Relaxed structures: amorphous Mg50Si50 oxynitride with 21% N

A learned potential made each cell by melting and quenching, and set its density. DFT then relaxed only the atoms.

A cell of the glass (Mg17N10O36Si17), relaxed in r2SCAN:
80
Lattice="9.8794 0 0 0 9.8794 0 0 0 9.8794" pbc="T T T"
O 2.626 7.783 0.26
O 1.029 5.693 0.405
Si 7.091 6.232 0.355
Si 2.579 6.251 0.845
O 7.474 9.226 0.813
Mg 3.261 9.518 0.781
Mg 8.069 1.339 0.912
Mg 9.378 8.552 1.168
N 0.184 0.746 1.285
Mg 5.32 4.524 1.276
Si 5.995 9.692 1.269
O 2.807 1.176 1.847
O 6.324 1.232 2
N 6.612 6.261 1.991
O 4.873 8.917 2.112
Si 1.293 1.569 2.302
Mg 0.486 5.132 2.312
N 2.447 6.151 2.495
O 9.207 7.161 2.456
O 0.998 3.14 2.607
O 4.566 3.538 2.685
Mg 4.469 1.618 2.763
Si 7.883 6.483 3.134
Mg 5.294 7.377 3.29
N 8.62 5.009 3.736
O 1.242 0.988 3.864
Si 2.577 6.011 4.14
Si 4.349 3.714 4.309
N 7.11 7.519 4.354
Mg 1.622 3.007 4.651
O 3.652 7.255 4.655
N 4.085 2.033 4.796
N 2.942 4.522 4.752
O 1.043 6.338 4.849
Mg 7.524 3.33 4.925
N 5.762 4.385 4.886
Si 9.579 5.33 5.076
Mg 7.645 9.511 5.141
O 6.755 1.349 5.257
Si 1.064 0.366 5.359
O 9.539 9.466 5.374
O 4.862 9.393 5.477
Si 5.186 1.138 5.653
O 0.089 3.903 5.675
Si 3.614 8.389 5.889
Si 7.311 7.122 5.987
O 8.785 6.356 6.117
N 2.116 9.129 6.083
Mg 0.405 7.768 6.17
O 1.246 1.719 6.256
Si 5.918 4.621 6.505
O 6.227 6.225 6.79
O 7.458 8.484 6.841
O 7.178 3.704 6.904
O 4.885 1.332 7.364
Mg 2.783 1.429 7.418
O 3.803 7.765 7.361
Mg 0.636 3.25 7.483
O 4.668 4.549 7.569
O 0.828 6.951 7.935
O 2.472 3.262 8.162
Mg 2.117 8.351 8.305
O 9.475 4.62 8.391
Mg 4.813 6.514 8.356
Mg 7.948 3.455 8.634
O 9.67 2.028 8.822
Si 3.723 3.999 8.812
Mg 7.73 8.525 8.75
Si 5.476 1.559 8.901
O 2.075 0.409 9.002
Si 0.07 5.997 8.977
O 9.601 9.201 9.05
O 7.037 1.746 9.111
Si 0.486 0.71 9.437
O 6.231 7.283 9.357
O 4.643 2.805 9.535
O 8.63 6.764 9.689
O 5.066 0.202 9.766
O 6.904 4.661 9.836
N 3.742 5.315 9.868

A cell of the glass (Mg17N10O36Si17), relaxed in r2SCAN:
80
Lattice="9.8794 0 0 0 9.8794 0 0 0 9.8794" pbc="T T T"
Mg 7.93 3.86 0.052
Si 0.147 1.599 0.307
O 0.947 6.249 0.311
Si 9.212 6.272 0.541
Mg 2.668 0.145 0.6
N 8.775 0.615 0.594
O 4.389 1.062 0.607
O 6.421 9.019 0.635
Si 4.38 2.7 0.725
O 8.609 7.711 0.975
Mg 1.414 4.265 1.066
O 5.684 6.028 1.138
Si 7.962 9.259 1.27
O 8.932 5.005 1.539
O 0.886 2.303 1.721
O 1.825 8.931 1.96
N 4.278 2.995 2.378
Mg 5.522 9.621 2.38
O 2.5 5.172 2.592
Si 5.604 6.421 2.674
Mg 2.581 7.168 2.677
O 7.527 9.284 2.84
O 8.384 2.331 2.929
O 4.628 7.752 2.902
Si 0.158 2.326 3.215
Si 3.618 4.248 3.321
O 7.031 6.495 3.407
Si 1.958 9.702 3.413
N 3.553 0.419 3.485
Mg 8.382 5.005 3.466
Si 4.349 1.882 3.708
O 4.825 5.306 3.671
N 0.63 0.817 3.944
N 0.423 3.718 4.044
N 5.918 1.421 4.146
Si 7.35 2.307 4.194
Mg 7.7 8.052 4.329
O 2.077 8.314 4.35
O 7.149 3.844 4.646
N 3.638 3.151 4.735
Mg 4.126 8.6 4.743
O 9.462 6.132 4.768
Si 0.502 4.829 5.242
Si 9.595 0.527 5.394
O 8.19 1.438 5.393
O 9.102 8.871 5.448
Mg 5.614 4.802 5.464
O 1.974 5.607 5.507
Mg 0.634 7.596 5.466
O 6.122 8.612 5.549
Mg 6.386 0.58 6.04
N 4.247 6.947 6.036
Si 3.516 2.546 6.326
O 6.747 6.128 6.409
O 3.539 0.955 6.489
Si 2.793 6.482 6.616
Si 5.758 7.394 6.64
O 0.537 0.929 6.713
O 9.811 4.406 6.698
O 1.725 7.65 7.118
O 2.279 3.209 7.241
N 4.691 3.486 7.332
Mg 8.15 5.162 7.287
Mg 0.347 2.708 7.578
Mg 2.122 0.05 7.667
O 6.041 1.166 7.865
O 7.408 3.498 7.946
O 2.954 5.64 8.058
O 5.899 7.95 8.132
Si 6.029 2.743 8.202
Si 3.306 4.042 8.295
O 3.245 8.864 9.05
Mg 5.175 9.611 9.047
O 8.236 5.882 9.144
Mg 2.173 7.266 9.072
O 1.389 1.009 9.315
O 9.702 3.055 9.459
O 5.862 3.058 9.847
Mg 6.636 7.143 9.751
N 3.166 3.62 9.868

A cell of the glass (Mg17N10O36Si17), relaxed in r2SCAN:
80
Lattice="9.8794 0 0 0 9.8794 0 0 0 9.8794" pbc="T T T"
Mg 0.959 6.73 0.001
O 5.426 0.833 0.367
O 8.417 0.537 0.517
O 9.361 5.603 0.534
Si 3.103 2.2 0.618
Mg 3.945 6.673 0.577
O 2.131 3.494 0.948
N 0.457 8.595 1.073
Mg 8.379 2.641 1.163
N 7.428 7.949 1.359
O 2.027 6.073 1.482
Si 8.754 9.092 1.602
O 3.889 8.293 1.675
Si 2.773 4.69 1.831
O 4.334 5.172 1.78
Si 5.513 1.485 1.864
O 6.58 2.671 1.938
N 3.909 1.998 2.171
Mg 9.009 5.717 2.518
Mg 1.992 7.853 2.459
Mg 5.676 8.361 2.501
O 8.9 3.756 2.811
O 6.077 0.387 3.013
N 8.778 9.721 3.154
O 2.776 4.138 3.414
O 0.337 6.877 3.517
Mg 7.087 3.579 3.58
Si 3.082 2.476 3.669
Mg 4.185 5.562 3.724
O 1.656 1.829 3.841
Si 7.469 0.429 4.006
Mg 9.812 2.597 4.168
O 7.781 6.402 4.217
N 2.771 7.015 4.242
O 5.291 7.292 4.254
O 7.703 1.939 4.592
Mg 8.898 8.109 4.562
N 5.754 4.696 4.766
O 4.028 9.529 4.761
Si 1.231 6.701 4.88
N 4.132 2.338 5.105
Si 6.441 6.269 5.072
Si 3.89 7.938 5.053
O 7.313 9.263 5.235
O 1.107 5.283 5.66
O 0.613 7.873 5.829
Si 5.063 3.603 5.893
Si 3.914 0.796 5.958
O 9.568 3.163 6.12
O 2.459 0.624 6.621
Mg 7.89 2.354 6.571
O 6.336 6.878 6.554
O 3.694 7.749 6.637
O 6.142 3.021 6.926
Si 0.525 4.349 6.87
O 4.133 4.527 6.912
Mg 6.504 8.985 6.959
O 5.016 0.478 7.122
Mg 1.804 8.701 7.126
Mg 4.742 6.458 7.686
N 1.701 3.628 7.823
O 9.408 5.296 7.807
O 7.562 0.959 7.865
Mg 1.485 1.646 7.922
Si 3.201 4.16 8.261
N 0.277 0.034 8.378
Mg 5.752 1.825 8.473
O 7.755 8.488 8.594
Si 8.544 0.086 8.786
O 3.375 5.608 8.948
O 2.226 8.207 9.087
O 3.975 2.927 9.167
Si 8.512 4.997 9.173
O 7.156 5.945 9.166
O 8.178 3.44 9.299
O 5.344 7.694 9.288
Si 6.955 7.495 9.675
Si 1.27 9.455 9.72
N 2.395 0.852 9.845
Mg 4.046 9.309 9.832

A cell of the glass (Mg17N10O38Si18), relaxed in r2SCAN:
83
Lattice="10.0153 0 0 0 10.0153 0 0 0 10.0153" pbc="T T T"
O 1.191 6.338 0.121
O 4.329 1.015 0.298
O 1.15 9.622 0.253
Si 4.994 5.455 0.685
N 9.148 8.013 0.685
O 9.019 5.345 1.003
O 3.575 6.065 1.021
Si 9.687 3.794 1.114
O 7.045 9.564 1.194
O 5.103 3.891 1.347
O 6.221 6.236 1.369
Si 0.364 8.903 1.561
Mg 7.526 1.463 1.671
Si 4.344 0.622 1.842
O 1.108 3.999 1.834
O 8.567 3.141 2.041
Mg 1.917 5.956 1.996
Mg 6.288 8.037 2.276
O 9.586 0.161 2.405
O 4.638 9.152 2.437
O 2.914 0.997 2.543
O 5.569 1.647 2.474
Mg 7.636 5.302 2.464
N 1.307 8.086 2.7
Si 5.254 3.209 2.801
Mg 2.019 2.7 2.887
Mg 2.965 9.259 3.508
O 3.902 3.36 3.634
O 6.566 3.838 3.551
O 7.516 6.945 3.638
Si 9.177 0.396 3.979
O 7.975 1.532 3.95
O 2.094 5.894 4.016
Si 1.343 7.321 4.266
O 8.391 9.171 4.636
Si 7.416 2.909 4.687
O 1.773 3.074 4.844
Si 8.42 7.519 4.854
O 0.339 0.814 4.982
N 9.953 6.935 5.138
Si 3.373 2.886 5.205
O 8.627 3.754 5.266
N 2.401 8.335 5.258
N 3.761 1.3 5.585
O 6.2 2.541 5.673
Mg 1.897 4.962 5.807
Mg 0.114 2.546 5.886
O 3.723 4.155 6.143
Mg 1.92 0.161 6.238
Si 5.256 1.397 6.434
O 7.753 7.641 6.382
O 6.191 0.076 6.593
O 4.687 7.103 6.66
Si 3.19 7.728 6.653
Mg 8.091 9.67 7.025
Mg 5.061 5.196 7.125
Mg 0.397 7.216 7.125
O 0.705 3.904 7.203
Mg 8.673 4.354 7.282
O 2.249 6.503 7.291
O 8.473 2.241 7.396
O 6.959 5.401 7.373
O 0.283 9.082 7.533
Mg 5.418 8.658 7.639
O 3.396 9.065 7.65
Si 7.63 6.809 7.848
O 4.849 1.913 7.905
N 1.371 1.331 8.096
N 9.143 6.266 8.383
Si 1.161 3.001 8.549
Mg 3.333 0.846 8.668
Si 0.447 0.068 8.823
N 7.022 8.119 8.772
Si 8.423 2.027 9.003
O 4.889 5.012 9.133
N 8.767 0.33 9.203
O 2.485 3.61 9.181
Mg 2.704 5.547 9.209
Mg 5.199 2.797 9.56
N 9.75 3.033 9.587
O 7.093 2.327 9.848
Si 9.63 6.514 9.985
Si 7.901 8.976 9.964

A cell of the glass (Mg18N10O37Si17), relaxed in r2SCAN:
82
Lattice="9.9478 0 0 0 9.9478 0 0 0 9.9478" pbc="T T T"
O 9.767 1.022 0.039
O 0.698 6.507 0.056
N 6.633 9.623 0.054
Si 0.553 9.541 0.16
Si 1.265 5.033 0.411
O 4.823 7.587 0.357
Mg 2.79 8.3 0.743
Mg 8.136 4.578 0.823
Mg 6.964 1.481 1.036
O 2.857 2.34 1.108
O 2.736 5.375 1.082
Si 5.47 8.986 1.064
Mg 0.878 2.217 1.176
Mg 5.784 6.153 1.388
N 4.008 9.762 1.421
N 0.216 4.219 1.45
O 0.958 9.117 1.647
Si 3.891 1.399 1.937
O 5.373 2.116 2.004
O 7.243 5.245 2.426
Si 3.009 5.816 2.643
O 5.918 8.385 2.562
O 7.889 1.12 2.76
O 4.575 5.622 2.844
O 2.559 7.385 2.764
Si 0.492 4.052 3.136
Mg 0.565 8.073 3.22
O 8.651 7.398 3.27
Mg 4.001 8.819 3.301
N 0.513 2.358 3.43
Mg 7.466 9.048 3.524
O 3.581 1.189 3.55
N 2.024 4.775 3.599
Si 8.097 5.92 3.63
Si 9.085 1.465 3.801
Mg 5.62 1.793 3.962
O 9.323 4.89 3.988
O 9.539 9.815 4.184
Mg 5.442 5.049 4.48
Mg 2.228 1.512 4.89
O 7.123 5.96 4.944
N 6.305 0.247 5.219
O 8.355 1.951 5.189
O 5.192 3.239 5.207
Si 2.489 4.83 5.221
O 4.032 8.667 5.175
O 3.812 5.672 5.437
O 0.5 7.854 5.394
Si 9.919 9.402 5.787
O 2.569 3.303 5.886
O 1.272 0.321 6.141
Si 4.864 9.779 6.056
Si 7.587 0.853 6.165
O 1.27 5.37 6.167
N 3.876 1.155 6.458
Si 4.223 2.792 6.472
Mg 4.083 7.207 6.592
Si 0.887 6.895 6.714
Mg 7.669 5.956 6.808
N 8.59 9.578 6.762
O 2.245 7.53 7.29
Mg 1.116 3.755 7.402
O 4.861 8.892 7.448
Mg 2.627 9.608 7.49
O 7.187 1.637 7.586
O 5.694 6.314 7.62
N 9.428 6.618 7.569
O 9.378 3.102 7.688
O 7.071 4.296 7.72
N 4.394 3.695 7.859
Si 7.918 2.981 8.226
Si 5.573 4.793 8.302
Mg 5.954 8.004 8.743
Mg 8.205 0.114 8.788
O 1.76 4.126 9.138
Si 9.274 6.955 9.195
O 1.913 9.397 9.262
O 9.322 8.566 9.482
O 7.7 2.904 9.829
Mg 3.674 3.722 9.836
O 7.933 6.305 9.795
O 5.442 4.82 9.914

A cell of the glass (Mg17N10O38Si18), relaxed in r2SCAN:
83
Lattice="10.0153 0 0 0 10.0153 0 0 0 10.0153" pbc="T T T"
O 8.134 5.694 0.156
O 1.495 7.231 0.21
N 3.142 9.31 0.196
O 1.445 4.738 0.498
N 3.457 3.017 0.633
O 8.283 2.959 0.62
Si 2.493 6.004 0.582
N 0.747 2.212 0.789
O 6.624 7.74 0.934
N 8.603 0.255 0.983
Si 1.938 3.256 1.224
Si 4.602 2 1.304
Mg 6.842 4.252 1.35
Si 9.255 1.77 1.379
Si 2.949 9.456 1.957
O 5.909 2.533 2.06
Mg 7.851 8.83 2.109
O 2.978 5.94 2.157
O 3.907 0.837 2.292
Mg 5.303 7.32 2.321
O 1.398 9.437 2.259
O 5.857 5.536 2.697
O 1.927 3.657 2.885
N 3.765 8.404 3.03
O 9.255 1.909 3.062
Si 2.091 5.25 3.339
O 0.685 5.997 3.425
O 7.695 4.056 3.526
Mg 0.715 8.11 3.457
O 6.443 8.6 3.538
Mg 7.261 2.161 3.593
O 8.868 8.303 3.8
Mg 5.007 10.008 3.838
Si 6.543 5.079 4.088
Mg 9.218 5.098 4.317
Si 7.513 7.953 4.649
O 5.826 1.513 4.73
Si 9.729 1.855 4.733
Si 3.465 8.098 4.703
O 2.776 4.957 4.846
Mg 2.056 2.985 4.859
N 7.485 6.244 4.946
O 1.873 7.883 5
O 1.165 1.162 5.051
N 5.447 4.245 5.179
O 8.356 1.288 5.284
N 0.033 3.472 5.308
O 3.977 9.478 5.429
N 4.42 6.926 5.501
Si 5.199 2.605 5.746
Si 4.216 5.312 5.735
O 3.587 2.407 5.86
O 7.182 8.669 6.07
Mg 2.725 0.607 6.283
Mg 7.179 0.552 6.647
Mg 1.338 7.032 6.629
O 9.965 5.686 6.779
Si 9.842 4.006 6.916
Mg 5.471 8.016 6.92
Mg 7.789 5.837 7.004
O 5.845 2.269 7.221
O 4.13 4.929 7.395
O 8.341 3.986 7.637
O 2.153 8.215 7.858
O 0.754 3.339 8.068
O 5.15 9.44 8.094
O 3.071 1.114 8.246
O 8.23 0.813 8.339
N 6.28 6.574 8.334
Mg 4.27 2.802 8.614
Mg 7.264 2.644 8.712
Si 5.068 5.449 8.725
Mg 1.256 1.628 8.958
Si 4.167 0.124 9.093
O 8.386 8.193 9.103
O 0.519 9.688 9.173
O 5.726 4.089 9.351
Si 1.798 8.604 9.364
Si 8.83 9.754 9.411
Mg 9.551 4.285 9.734
O 3.864 6.016 9.732
Si 7.335 7.036 9.675
O 5.117 1.217 9.921
